Relaxed structures: R-3 Pd20Te7(11-20) on Pnma TiSi(210)

2 cells of Pd20Te7(11-20) on 3 of TiSi(210), with [0001] along [1-21]; the film is strained by −1.1% and −4.6% in the plane and +4.4% along its normal. The learned potential PET-MAD placed the film on the substrate, for up to three pairs of terminations. DFT then relaxed up to 6 Å on each side of the interface, with the rest of the substrate held and the rest of the film rigid, and the same atoms of each slab alone.

The strained slab of R-3 Pd20Te7(11-20) alone (80 Pd and 28 Te atoms), relaxed in r2SCAN+rVV10:
108
Lattice="4.9881 9.7399 0 -9.9762 9.7399 0 0 0 25.6" pbc="T T F"
Te -5.885 12.501 6.9
Te 1.585 12.513 6.88
Te 0.061 1.295 7.014
Te -2.431 11.016 7.031
Pd -7.427 10.233 7.371
Pd 0.062 10.23 7.371
Pd -1.169 4.075 7.594
Pd -3.863 5.317 7.746
Te -5.499 8.087 7.67
Te 1.953 8.113 7.682
Pd -3.666 13.809 7.653
Pd -8.284 12.968 7.758
Pd -0.805 12.964 7.768
Pd -6.353 15.043 7.782
Pd -2.744 8.586 7.945
Pd -5.208 18.355 7.961
Pd 0.969 5.779 8.494
Pd -1.524 15.514 8.502
Pd -4.939 10.47 8.609
Pd 2.56 10.495 8.576
Te -1.721 6.194 9.018
Te -4.212 15.97 9.014
Pd -7.633 8.302 9.346
Pd -0.197 8.296 9.348
Pd -0.325 2.38 9.466
Pd -3.261 3.323 9.548
Pd -2.803 12.083 9.485
Pd -5.762 13.037 9.568
Pd -4.199 7.163 9.805
Pd 3.275 7.191 9.791
Pd -7.685 11.014 9.904
Pd -0.162 11.012 9.902
Te 1.574 3.977 10.429
Pd -2.851 9.527 10.435
Pd 4.61 9.568 10.442
Te -0.926 13.71 10.439
Pd -1.078 4.576 11.189
Pd -6.539 6.562 11.185
Pd 0.948 6.569 11.18
Pd -3.578 14.316 11.18
Pd -5.627 9.201 11.255
Pd 1.846 9.215 11.252
Te -4.59 11.586 11.374
Te 2.888 11.605 11.36
Pd -6.239 14.814 11.645
Pd -4.341 16.951 11.627
Pd -3.746 5.063 11.654
Pd -1.843 7.2 11.659
Te -8.266 9.649 11.996
Te -0.782 9.65 11.997
Pd -7.022 12.128 12.32
Pd 0.459 12.12 12.325
Pd 0.205 2.291 12.442
Pd -2.288 12.035 12.443
Te -4.607 7.186 12.924
Te 2.876 7.186 12.924
Pd 1.427 4.814 13.204
Pd -3.236 9.366 13.176
Pd 4.246 9.366 13.176
Pd -1.067 14.554 13.204
Pd -2.31 3.378 13.632
Pd -7.035 8.045 13.616
Pd 0.447 8.045 13.616
Pd -4.804 13.118 13.632
Te -1.036 5.627 13.876
Te -3.53 15.366 13.876
Pd -5.758 10.489 14.279
Pd 1.724 10.489 14.279
Pd -8.522 10.418 14.584
Pd -1.04 10.418 14.584
Te -7.297 12.846 14.845
Te 0.186 12.846 14.845
Pd -3.655 5.532 14.959
Pd -6.149 15.272 14.959
Pd 0.072 3.355 15.182
Pd -2.422 13.095 15.182
Pd -1.788 7.691 15.303
Pd -4.282 17.431 15.303
Pd -4.669 8.132 15.444
Pd 2.813 8.132 15.444
Te -3.534 10.738 15.578
Te 3.948 10.738 15.578
Pd 0.742 6.176 15.678
Pd -1.752 15.915 15.678
Pd -5.383 12.436 16.465
Pd 2.099 12.436 16.465
Pd -1.547 4.921 16.844
Te -7.339 8.897 16.801
Te 0.143 8.897 16.801
Pd -4.041 14.661 16.844
Pd -7.854 11.405 17.198
Pd -0.372 11.405 17.198
Pd -7.603 14.21 17.167
Pd -0.121 14.21 17.167
Te -3.399 6.712 17.457
Pd -2.463 9.339 17.483
Te -5.893 16.451 17.457
Pd -4.957 19.079 17.483
Pd -5.142 9.962 17.627
Pd 2.34 9.962 17.627
Pd -0.456 2.405 17.771
Pd -2.95 12.145 17.771
Pd -5.808 7.109 18.077
Pd 1.674 7.109 18.077
Pd -0.994 7.122 18.355
Pd -3.488 16.862 18.355
Te 0.303 4.757 18.735
Te -2.192 14.497 18.735
